Relaxed structures from a DFT study of Hf(OiPr)4 adsorbed on Si(100)-(2×1), with one H on each dimer atom

They can include metastable forms and reference structures, such as a clean host or a free molecule. Learned potentials proposed many of the starting structures, and made any amorphous part.

A slab (C12H76HfO4Si112), relaxed in r2SCAN+rVV10 with the first 64 atoms held:
205
Lattice="15.3747 0 0 0 15.3747 0 0 0 34" pbc="T T F"
H 1.139 0 5.006
H 2.704 0 5.006
H 4.983 0 5.006
H 6.548 0 5.006
H 8.827 0 5.006
H 10.392 0 5.006
H 12.671 0 5.006
H 14.235 0 5.006
H 1.137 3.844 5
H 2.707 3.844 5
H 4.98 3.844 5
H 6.551 3.844 5
H 8.824 3.844 5
H 10.395 3.844 5
H 12.668 3.844 5
H 14.238 3.844 5
H 1.139 7.687 5.006
H 2.704 7.687 5.006
H 4.983 7.687 5.006
H 6.548 7.687 5.006
H 8.827 7.687 5.006
H 10.392 7.687 5.006
H 12.671 7.687 5.006
H 14.235 7.687 5.006
H 1.137 11.531 5
H 2.707 11.531 5
H 4.98 11.531 5
H 6.551 11.531 5
H 8.824 11.531 5
H 10.395 11.531 5
H 12.668 11.531 5
H 14.238 11.531 5
Si 0 0 5.928
Si 3.844 0 5.928
Si 7.687 0 5.928
Si 11.531 0 5.928
Si 0 3.844 5.928
Si 3.844 3.844 5.928
Si 7.687 3.844 5.928
Si 11.531 3.844 5.928
Si 0 7.687 5.928
Si 3.844 7.687 5.928
Si 7.687 7.687 5.928
Si 11.531 7.687 5.928
Si 0 11.531 5.928
Si 3.844 11.531 5.928
Si 7.687 11.531 5.928
Si 11.531 11.531 5.928
Si 0 1.922 7.287
Si 3.844 1.922 7.287
Si 7.687 1.922 7.287
Si 11.531 1.922 7.287
Si 0 5.766 7.287
Si 3.844 5.766 7.287
Si 7.687 5.766 7.287
Si 11.531 5.766 7.287
Si 0 9.609 7.287
Si 3.844 9.609 7.287
Si 7.687 9.609 7.287
Si 11.531 9.609 7.287
Si 0 13.453 7.287
Si 3.844 13.453 7.287
Si 7.687 13.453 7.287
Si 11.531 13.453 7.287
Si 1.922 1.953 8.644
Si 5.764 1.955 8.643
Si 9.61 1.954 8.643
Si 13.453 1.953 8.644
Si 1.922 5.734 8.644
Si 5.765 5.734 8.644
Si 9.61 5.733 8.643
Si 13.453 5.733 8.644
Si 1.922 9.644 8.645
Si 5.765 9.643 8.645
Si 9.609 9.643 8.644
Si 13.453 9.643 8.645
Si 1.922 13.419 8.646
Si 5.765 13.419 8.645
Si 9.609 13.419 8.645
Si 13.453 13.419 8.645
Si 1.922 -0.001 9.92
Si 5.763 0.001 9.916
Si 9.611 0 9.917
Si 13.451 -0.001 9.92
Si 1.922 7.689 9.918
Si 5.765 7.689 9.919
Si 9.611 7.688 9.917
Si 13.453 7.688 9.918
Si 1.92 3.843 10.083
Si 5.765 3.844 10.082
Si 9.611 3.843 10.082
Si 13.453 3.843 10.084
Si 1.925 11.531 10.09
Si 5.765 11.53 10.089
Si 9.609 11.53 10.088
Si 13.451 11.531 10.089
Si -0.001 0 11.234
Si 7.686 0.002 11.226
Si 0 7.687 11.234
Si 3.843 7.693 11.236
Si 7.689 7.687 11.232
Si 11.532 7.69 11.235
Si 3.844 15.372 11.238
Si 11.53 15.371 11.238
Si -0.001 3.843 11.487
Si 3.841 3.842 11.481
Si 7.689 3.842 11.48
Si 11.533 3.842 11.485
Si 0.001 11.531 11.489
Si 3.846 11.53 11.497
Si 7.686 11.529 11.489
Si 11.529 11.531 11.493
Si 3.844 1.815 12.725
Si 7.688 1.815 12.719
Si 11.53 1.812 12.728
Si 15.373 1.813 12.728
Si -0.001 5.874 12.728
Si 3.84 5.872 12.716
Si 7.689 5.87 12.72
Si 11.533 5.873 12.722
Si 0.001 9.499 12.728
Si 3.849 9.499 12.742
Si 7.688 9.495 12.729
Si 11.527 9.5 12.734
Si 0 13.562 12.729
Si 3.848 13.563 12.739
Si 7.686 13.566 12.715
Si 11.524 13.56 12.738
Si 1.922 1.208 13.945
Si 5.768 1.21 13.94
Si 9.606 1.206 13.942
Si 13.451 1.203 13.948
Si 1.923 6.48 13.945
Si 5.763 6.468 13.933
Si 9.611 6.476 13.94
Si 13.451 6.482 13.947
Si 13.453 8.891 13.947
Si 1.921 14.175 13.949
Si 5.777 14.179 13.946
Si 9.596 14.174 13.947
Si 13.452 14.169 13.948
Si 1.921 8.888 13.951
Si 5.774 8.876 13.954
Si 9.605 8.885 13.951
H 1.922 1.743 15.34
H 5.77 1.748 15.334
H 9.603 1.744 15.335
H 13.452 1.738 15.343
H 1.928 5.942 15.339
H 5.751 5.908 15.316
H 9.619 5.925 15.328
H 13.449 5.947 15.341
H 1.908 9.415 15.348
H 9.588 9.414 15.345
H 13.46 9.426 15.342
H 9.554 13.642 15.336
H 13.461 13.633 15.343
H 1.912 13.652 15.348
H 5.812 13.654 15.339
H 5.801 9.394 15.352
H 4.259 11.613 15.612
H 11.14 11.774 15.954
H 7.594 7.435 16.31
C 3.997 11.442 16.658
H 2.957 11.739 16.807
H 4.085 10.371 16.861
O 9.419 11.673 17.036
C 10.828 11.727 17.011
H 11.064 9.579 17.123
O 6.262 11.867 17.326
H 10.876 13.874 17.259
C 7.569 7.672 17.386
H 5.414 7.75 17.437
H 4.815 13.295 17.356
O 7.71 9.062 17.52
H 9.682 7.317 17.64
C 11.416 10.473 17.641
H 12.508 10.487 17.599
C 4.92 12.223 17.578
C 11.302 12.983 17.723
H 12.39 13.062 17.692
H 6.085 6.163 17.846
H 8.672 5.892 17.936
Hf 7.854 10.929 17.909
C 6.228 7.24 17.954
C 8.736 6.975 18.064
H 11.113 10.411 18.691
H 10.983 12.954 18.768
H 6.179 7.493 19.016
C 4.58 11.992 19.042
H 8.733 7.201 19.134
H 4.651 10.925 19.276
H 3.564 12.324 19.265
H 5.275 12.533 19.687
O 8.044 11.111 19.804
H 7.47 8.801 21.011
H 9.892 9.588 20.998
C 8.148 10.835 21.18
H 10.254 11.308 21.223
H 6.171 9.975 21.285
C 9.589 10.497 21.523
C 7.195 9.711 21.551
H 7.857 11.745 21.722
H 7.233 9.504 22.622
H 9.706 10.332 22.596

A slab (C12H76HfO4Si112), relaxed in r2SCAN+rVV10 with the first 64 atoms held:
205
Lattice="15.3747 0 0 0 15.3747 0 0 0 34" pbc="T T F"
H 1.139 0 5.006
H 2.704 0 5.006
H 4.983 0 5.006
H 6.548 0 5.006
H 8.827 0 5.006
H 10.392 0 5.006
H 12.671 0 5.006
H 14.235 0 5.006
H 1.137 3.844 5
H 2.707 3.844 5
H 4.98 3.844 5
H 6.551 3.844 5
H 8.824 3.844 5
H 10.395 3.844 5
H 12.668 3.844 5
H 14.238 3.844 5
H 1.139 7.687 5.006
H 2.704 7.687 5.006
H 4.983 7.687 5.006
H 6.548 7.687 5.006
H 8.827 7.687 5.006
H 10.392 7.687 5.006
H 12.671 7.687 5.006
H 14.235 7.687 5.006
H 1.137 11.531 5
H 2.707 11.531 5
H 4.98 11.531 5
H 6.551 11.531 5
H 8.824 11.531 5
H 10.395 11.531 5
H 12.668 11.531 5
H 14.238 11.531 5
Si 0 0 5.928
Si 3.844 0 5.928
Si 7.687 0 5.928
Si 11.531 0 5.928
Si 0 3.844 5.928
Si 3.844 3.844 5.928
Si 7.687 3.844 5.928
Si 11.531 3.844 5.928
Si 0 7.687 5.928
Si 3.844 7.687 5.928
Si 7.687 7.687 5.928
Si 11.531 7.687 5.928
Si 0 11.531 5.928
Si 3.844 11.531 5.928
Si 7.687 11.531 5.928
Si 11.531 11.531 5.928
Si 0 1.922 7.287
Si 3.844 1.922 7.287
Si 7.687 1.922 7.287
Si 11.531 1.922 7.287
Si 0 5.766 7.287
Si 3.844 5.766 7.287
Si 7.687 5.766 7.287
Si 11.531 5.766 7.287
Si 0 9.609 7.287
Si 3.844 9.609 7.287
Si 7.687 9.609 7.287
Si 11.531 9.609 7.287
Si 0 13.453 7.287
Si 3.844 13.453 7.287
Si 7.687 13.453 7.287
Si 11.531 13.453 7.287
Si 1.923 1.955 8.643
Si 5.766 1.956 8.645
Si 9.609 1.956 8.645
Si 13.452 1.955 8.644
Si 1.923 5.732 8.644
Si 5.766 5.732 8.646
Si 9.609 5.732 8.645
Si 13.453 5.732 8.644
Si 1.924 9.643 8.642
Si 5.766 9.64 8.645
Si 9.609 9.64 8.645
Si 13.451 9.643 8.642
Si 1.923 13.421 8.643
Si 5.766 13.42 8.645
Si 9.609 13.42 8.645
Si 13.452 13.421 8.644
Si 1.923 0.001 9.918
Si 5.768 0.001 9.918
Si 9.61 0.001 9.918
Si 13.453 0.001 9.919
Si 1.925 7.689 9.915
Si 5.765 7.686 9.921
Si 9.61 7.686 9.921
Si 13.449 7.689 9.915
Si 1.923 3.843 10.086
Si 5.764 3.844 10.089
Si 9.611 3.844 10.089
Si 13.453 3.842 10.086
Si 1.923 11.531 10.083
Si 5.768 11.53 10.085
Si 9.608 11.53 10.085
Si 13.452 11.532 10.083
Si 0.001 0.001 11.234
Si 3.846 0.004 11.232
Si 7.689 0 11.236
Si 11.531 0.003 11.234
Si 0 7.693 11.221
Si 3.843 7.684 11.238
Si 7.688 7.686 11.236
Si 11.531 7.684 11.238
Si 0.001 3.841 11.485
Si 3.842 3.844 11.492
Si 7.688 3.843 11.489
Si 11.533 3.844 11.492
Si 0 11.532 11.481
Si 3.847 11.528 11.483
Si 7.688 11.53 11.49
Si 11.53 11.529 11.485
Si 0.003 1.811 12.73
Si 3.842 1.812 12.732
Si 7.689 1.812 12.729
Si 11.536 1.813 12.733
Si 0 5.88 12.705
Si 3.837 5.873 12.738
Si 7.688 5.873 12.73
Si 11.538 5.873 12.736
Si 0 9.503 12.718
Si 3.844 9.5 12.728
Si 7.688 9.498 12.732
Si 11.532 9.5 12.728
Si 0.001 13.56 12.723
Si 3.849 13.561 12.716
Si 7.689 13.562 12.73
Si 11.53 13.561 12.721
Si 5.766 1.204 13.948
Si 9.612 1.205 13.949
Si 1.906 6.488 13.94
Si 13.468 6.486 13.94
Si 1.918 8.894 13.94
Si 5.764 8.89 13.95
Si 13.457 8.893 13.941
Si 1.929 14.161 13.936
Si 5.764 14.17 13.946
Si 9.613 14.171 13.948
Si 13.451 14.164 13.941
Si 1.921 1.196 13.951
Si 13.459 1.199 13.951
Si 5.764 6.48 13.95
Si 9.611 6.48 13.95
Si 9.611 8.889 13.95
H 1.912 1.728 15.344
H 5.769 1.738 15.343
H 9.609 1.74 15.344
H 13.474 1.73 15.344
H 5.771 5.944 15.345
H 9.606 5.944 15.345
H 1.851 5.958 15.329
H 13.519 5.954 15.329
H 1.915 9.429 15.335
H 5.764 9.424 15.345
H 9.611 9.424 15.345
H 13.46 9.428 15.335
H 1.946 13.6 15.318
H 5.759 13.634 15.34
H 9.616 13.635 15.342
H 13.439 13.612 15.327
H 12.119 4.086 16.031
H 3.343 4.175 15.993
H 0.058 14.978 16.326
H 3.378 1.977 17.141
O 1.631 3.994 17.08
C 12.434 4.05 17.087
O 13.843 3.993 17.109
C 3.037 4.11 17.05
H 12.186 1.905 17.218
H 12.407 6.199 17.324
H 2.977 6.254 17.317
C 0.084 15.256 17.393
O 0.046 1.282 17.467
H 2.239 15.17 17.477
H 4.773 2.951 17.632
H 13.321 15.056 17.617
H 10.751 2.826 17.696
C 11.842 2.805 17.731
C 3.683 2.881 17.67
H 10.876 5.406 17.734
H 4.54 5.519 17.711
Hf 0.058 3.159 17.842
C 11.963 5.316 17.785
C 3.458 5.384 17.764
H 1.44 13.657 17.932
H 14.227 13.583 17.999
C 1.38 14.745 17.999
C 14.234 14.672 18.076
H 3.38 2.79 18.718
H 12.152 2.747 18.779
H 3.164 5.331 18.816
H 12.261 5.289 18.836
H 14.233 14.949 19.133
H 1.434 15.035 19.051
O 0.082 3.375 19.742
H 14.041 5.342 20.866
H 1.212 5.518 20.855
C 0.058 3.718 21.104
H 13.276 3.773 21.168
H 2.186 4.073 21.175
C 14.121 4.411 21.432
C 1.26 4.589 21.43
H 0.125 2.787 21.684
H 14.058 4.645 22.497
H 1.283 4.839 22.492

A slab (C12H76HfO4Si112), relaxed in r2SCAN+rVV10 with the first 64 atoms held:
205
Lattice="15.3747 0 0 0 15.3747 0 0 0 34" pbc="T T F"
H 1.139 0 5.006
H 2.704 0 5.006
H 4.983 0 5.006
H 6.548 0 5.006
H 8.827 0 5.006
H 10.392 0 5.006
H 12.671 0 5.006
H 14.235 0 5.006
H 1.137 3.844 5
H 2.707 3.844 5
H 4.98 3.844 5
H 6.551 3.844 5
H 8.824 3.844 5
H 10.395 3.844 5
H 12.668 3.844 5
H 14.238 3.844 5
H 1.139 7.687 5.006
H 2.704 7.687 5.006
H 4.983 7.687 5.006
H 6.548 7.687 5.006
H 8.827 7.687 5.006
H 10.392 7.687 5.006
H 12.671 7.687 5.006
H 14.235 7.687 5.006
H 1.137 11.531 5
H 2.707 11.531 5
H 4.98 11.531 5
H 6.551 11.531 5
H 8.824 11.531 5
H 10.395 11.531 5
H 12.668 11.531 5
H 14.238 11.531 5
Si 0 0 5.928
Si 3.844 0 5.928
Si 7.687 0 5.928
Si 11.531 0 5.928
Si 0 3.844 5.928
Si 3.844 3.844 5.928
Si 7.687 3.844 5.928
Si 11.531 3.844 5.928
Si 0 7.687 5.928
Si 3.844 7.687 5.928
Si 7.687 7.687 5.928
Si 11.531 7.687 5.928
Si 0 11.531 5.928
Si 3.844 11.531 5.928
Si 7.687 11.531 5.928
Si 11.531 11.531 5.928
Si 0 1.922 7.287
Si 3.844 1.922 7.287
Si 7.687 1.922 7.287
Si 11.531 1.922 7.287
Si 0 5.766 7.287
Si 3.844 5.766 7.287
Si 7.687 5.766 7.287
Si 11.531 5.766 7.287
Si 0 9.609 7.287
Si 3.844 9.609 7.287
Si 7.687 9.609 7.287
Si 11.531 9.609 7.287
Si 0 13.453 7.287
Si 3.844 13.453 7.287
Si 7.687 13.453 7.287
Si 11.531 13.453 7.287
Si 1.924 1.954 8.646
Si 5.764 1.954 8.647
Si 9.609 1.956 8.643
Si 13.452 1.958 8.641
Si 1.923 5.732 8.645
Si 5.765 5.732 8.646
Si 9.609 5.733 8.644
Si 13.453 5.734 8.643
Si 1.923 9.643 8.645
Si 5.765 9.643 8.646
Si 9.609 9.642 8.644
Si 13.453 9.641 8.643
Si 1.923 13.421 8.646
Si 5.765 13.422 8.647
Si 9.609 13.419 8.643
Si 13.452 13.418 8.641
Si 1.928 0 9.923
Si 5.76 0 9.925
Si 9.61 0 9.913
Si 13.45 0 9.906
Si 1.923 7.688 9.919
Si 5.765 7.688 9.92
Si 9.609 7.688 9.919
Si 13.454 7.688 9.92
Si 1.924 3.843 10.088
Si 5.764 3.843 10.089
Si 9.609 3.845 10.085
Si 13.453 3.847 10.083
Si 1.924 11.532 10.087
Si 5.764 11.532 10.089
Si 9.609 11.53 10.085
Si 13.453 11.529 10.082
Si 7.69 0.001 11.229
Si 11.533 0 11.225
Si 15.368 0.001 11.218
Si 0.001 7.688 11.236
Si 3.844 7.688 11.238
Si 7.687 7.688 11.236
Si 11.531 7.688 11.235
Si 3.843 0 11.254
Si -0.001 3.845 11.483
Si 3.844 3.838 11.496
Si 7.688 3.843 11.488
Si 11.532 3.845 11.484
Si -0.002 11.53 11.482
Si 3.844 11.536 11.495
Si 7.688 11.533 11.487
Si 11.532 11.53 11.484
Si 7.688 1.81 12.724
Si 11.535 1.812 12.718
Si 15.373 1.81 12.711
Si 0 5.873 12.729
Si 3.844 5.873 12.731
Si 7.688 5.874 12.729
Si 11.532 5.874 12.728
Si 0 9.502 12.729
Si 3.844 9.502 12.73
Si 7.688 9.502 12.729
Si 11.532 9.501 12.728
Si 7.688 13.566 12.723
Si 11.535 13.564 12.718
Si 15.372 13.565 12.709
Si 3.842 1.814 12.752
Si 3.842 13.56 12.752
Si 1.904 1.2 13.947
Si 9.615 1.206 13.937
Si 13.456 1.204 13.938
Si 1.922 6.483 13.949
Si 5.766 6.484 13.949
Si 9.61 6.483 13.948
Si 13.454 6.483 13.948
Si 1.922 8.893 13.949
Si 5.766 8.893 13.949
Si 9.61 8.892 13.948
Si 13.454 8.892 13.948
Si 1.903 14.172 13.945
Si 9.615 14.171 13.937
Si 13.456 14.171 13.937
Si 5.774 1.205 13.959
Si 5.776 14.17 13.958
H 1.848 1.721 15.338
H 5.809 1.743 15.349
H 13.457 1.741 15.332
H 9.628 1.754 15.325
H 1.923 5.948 15.344
H 5.768 5.948 15.343
H 9.609 5.948 15.343
H 13.454 5.949 15.342
H 1.924 9.43 15.344
H 5.767 9.429 15.344
H 9.61 9.428 15.343
H 13.454 9.427 15.342
H 1.842 13.645 15.334
H 5.815 13.631 15.348
H 9.626 13.624 15.325
H 13.458 13.634 15.331
H 3.597 3.225 16.007
H 3.587 12.172 16.038
H 7.998 0.024 16.378
C 3.631 3.001 17.086
C 3.63 12.437 17.108
O 3.727 1.602 17.227
H 5.765 3.315 17.202
H 5.766 12.128 17.215
O 3.723 13.841 17.194
H 1.48 2.985 17.292
H 1.482 12.458 17.335
C 7.82 0.011 17.466
H 7.999 2.156 17.636
H 2.225 4.565 17.592
H 4.804 4.76 17.559
H 4.81 10.698 17.636
H 7.969 13.235 17.571
O 6.432 0.021 17.67
C 2.344 3.489 17.729
C 4.855 3.676 17.684
H 2.231 10.89 17.683
C 4.861 11.786 17.719
C 2.35 11.971 17.781
H 9.515 1.282 17.906
H 9.493 14.079 17.882
Hf 4.547 0.026 17.992
C 8.414 14.112 18.043
C 8.437 1.259 18.076
H 2.362 3.273 18.801
H 4.917 3.454 18.753
H 4.933 12.048 18.779
H 2.38 12.224 18.844
H 8.218 14.066 19.117
H 8.252 1.273 19.153
O 4.276 15.373 19.887
H 2.144 1.302 20.823
H 2.135 14.124 20.879
C 3.833 0.028 21.219
H 3.631 2.177 21.227
H 3.618 13.257 21.314
C 3.031 1.296 21.461
C 3.024 14.15 21.514
H 4.721 0.039 21.866
H 2.71 1.362 22.503
H 2.705 14.128 22.558

A slab (C12H76HfO4Si112), relaxed in r2SCAN+rVV10 with the first 64 atoms held:
205
Lattice="15.3747 0 0 0 15.3747 0 0 0 34" pbc="T T F"
H 1.139 0 5.006
H 2.704 0 5.006
H 4.983 0 5.006
H 6.548 0 5.006
H 8.827 0 5.006
H 10.392 0 5.006
H 12.671 0 5.006
H 14.235 0 5.006
H 1.137 3.844 5
H 2.707 3.844 5
H 4.98 3.844 5
H 6.551 3.844 5
H 8.824 3.844 5
H 10.395 3.844 5
H 12.668 3.844 5
H 14.238 3.844 5
H 1.139 7.687 5.006
H 2.704 7.687 5.006
H 4.983 7.687 5.006
H 6.548 7.687 5.006
H 8.827 7.687 5.006
H 10.392 7.687 5.006
H 12.671 7.687 5.006
H 14.235 7.687 5.006
H 1.137 11.531 5
H 2.707 11.531 5
H 4.98 11.531 5
H 6.551 11.531 5
H 8.824 11.531 5
H 10.395 11.531 5
H 12.668 11.531 5
H 14.238 11.531 5
Si 0 0 5.928
Si 3.844 0 5.928
Si 7.687 0 5.928
Si 11.531 0 5.928
Si 0 3.844 5.928
Si 3.844 3.844 5.928
Si 7.687 3.844 5.928
Si 11.531 3.844 5.928
Si 0 7.687 5.928
Si 3.844 7.687 5.928
Si 7.687 7.687 5.928
Si 11.531 7.687 5.928
Si 0 11.531 5.928
Si 3.844 11.531 5.928
Si 7.687 11.531 5.928
Si 11.531 11.531 5.928
Si 0 1.922 7.287
Si 3.844 1.922 7.287
Si 7.687 1.922 7.287
Si 11.531 1.922 7.287
Si 0 5.766 7.287
Si 3.844 5.766 7.287
Si 7.687 5.766 7.287
Si 11.531 5.766 7.287
Si 0 9.609 7.287
Si 3.844 9.609 7.287
Si 7.687 9.609 7.287
Si 11.531 9.609 7.287
Si 0 13.453 7.287
Si 3.844 13.453 7.287
Si 7.687 13.453 7.287
Si 11.531 13.453 7.287
Si 1.921 1.954 8.646
Si 5.766 1.957 8.643
Si 9.609 1.957 8.641
Si 13.454 1.954 8.646
Si 1.922 5.73 8.646
Si 5.765 5.732 8.645
Si 9.609 5.733 8.644
Si 13.454 5.731 8.646
Si 1.921 9.642 8.644
Si 5.766 9.641 8.643
Si 9.609 9.639 8.643
Si 13.454 9.642 8.645
Si 1.921 13.422 8.646
Si 5.765 13.42 8.644
Si 9.608 13.417 8.64
Si 13.454 13.421 8.645
Si 1.918 0.001 9.925
Si 5.766 0.002 9.915
Si 9.607 0 9.906
Si 13.458 0 9.922
Si 1.922 7.687 9.919
Si 5.766 7.687 9.919
Si 9.61 7.686 9.919
Si 13.454 7.686 9.919
Si 1.921 3.841 10.091
Si 5.765 3.843 10.088
Si 9.609 3.845 10.085
Si 13.456 3.842 10.089
Si 1.921 11.531 10.086
Si 5.766 11.53 10.083
Si 9.609 11.527 10.081
Si 13.455 11.531 10.086
Si 3.847 0.005 11.231
Si 7.69 0 11.226
Si 11.525 -0.001 11.219
Si 0.001 7.686 11.236
Si 3.844 7.688 11.235
Si 7.688 7.686 11.235
Si 11.533 7.686 11.236
Si 0 -0.001 11.252
Si 0 3.836 11.498
Si 3.844 3.84 11.492
Si 7.688 3.842 11.487
Si 11.531 3.842 11.486
Si 0.001 11.534 11.49
Si 3.845 11.531 11.483
Si 7.689 11.528 11.482
Si 11.53 11.529 11.481
Si 3.844 1.809 12.737
Si 7.689 1.809 12.722
Si 11.529 1.807 12.714
Si 0.002 5.873 12.731
Si 3.845 5.875 12.727
Si 7.688 5.873 12.729
Si 11.532 5.872 12.729
Si 0.002 9.502 12.727
Si 3.845 9.502 12.728
Si 7.688 9.5 12.727
Si 11.531 9.502 12.727
Si 0.001 13.557 12.746
Si 3.847 13.564 12.715
Si 7.693 13.561 12.716
Si 11.529 13.562 12.709
Si 15.371 1.811 12.754
Si 5.773 1.196 13.946
Si 9.612 1.201 13.939
Si 1.925 6.486 13.947
Si 5.766 6.483 13.948
Si 9.611 6.483 13.948
Si 13.455 6.487 13.947
Si 1.923 8.895 13.947
Si 5.766 8.892 13.947
Si 9.61 8.892 13.947
Si 13.454 8.897 13.946
Si 5.772 14.159 13.935
Si 9.613 14.168 13.937
Si 13.438 14.166 13.942
Si 1.926 1.197 13.965
Si 13.435 1.194 13.95
Si 1.935 14.163 13.95
H 5.79 1.734 15.338
H 9.616 1.736 15.334
H 13.384 1.707 15.344
H 5.764 5.947 15.343
H 9.612 5.949 15.343
H 1.93 5.951 15.341
H 13.457 5.956 15.343
H 1.921 9.432 15.342
H 5.766 9.427 15.342
H 9.61 9.427 15.341
H 13.456 9.433 15.341
H 1.988 13.613 15.331
H 5.784 13.599 15.318
H 9.615 13.629 15.33
H 13.38 13.626 15.327
H 1.943 1.725 15.363
H 14.916 3.463 15.932
H 15.267 12.4 16.144
H 3.954 15.303 16.481
C 14.956 3.285 17.019
H 1.687 3.747 17.141
O 0.09 14.157 17.149
O 15.148 1.904 17.218
H 3.832 2.378 17.158
H 12.809 3.128 17.207
C 15.347 12.751 17.185
H 2.108 12.428 17.263
H 0.625 5.137 17.423
H 13.439 4.765 17.463
H 13.208 12.822 17.48
C 4.324 15.068 17.484
H 5.415 15.113 17.466
C 13.631 3.704 17.634
C 0.749 4.066 17.597
H 4.02 14.05 17.73
H 1.149 11.043 17.808
C 1.213 12.133 17.811
H 13.948 11.274 17.926
C 14.084 12.358 17.934
Hf 0.469 0.383 18.179
C 4.164 2.111 18.165
H 5.249 2.22 18.209
O 2.349 0.586 18.488
C 3.751 0.684 18.482
H 13.654 3.526 18.713
H 0.814 3.896 18.676
H 1.316 12.468 18.848
H 3.714 2.807 18.874
H 14.152 12.693 18.973
H 4.108 0.425 19.489
H 12.535 1.29 19.775
H 12.441 14.896 19.781
O 14.982 0.225 19.883
C 12.651 0.398 20.396
C 14.067 0.332 20.946
H 11.918 0.439 21.204
H 14.308 2.456 21.195
H 14.169 14.803 21.563
C 14.412 1.546 21.792
H 0.067 1.482 22.147
H 13.748 1.622 22.655
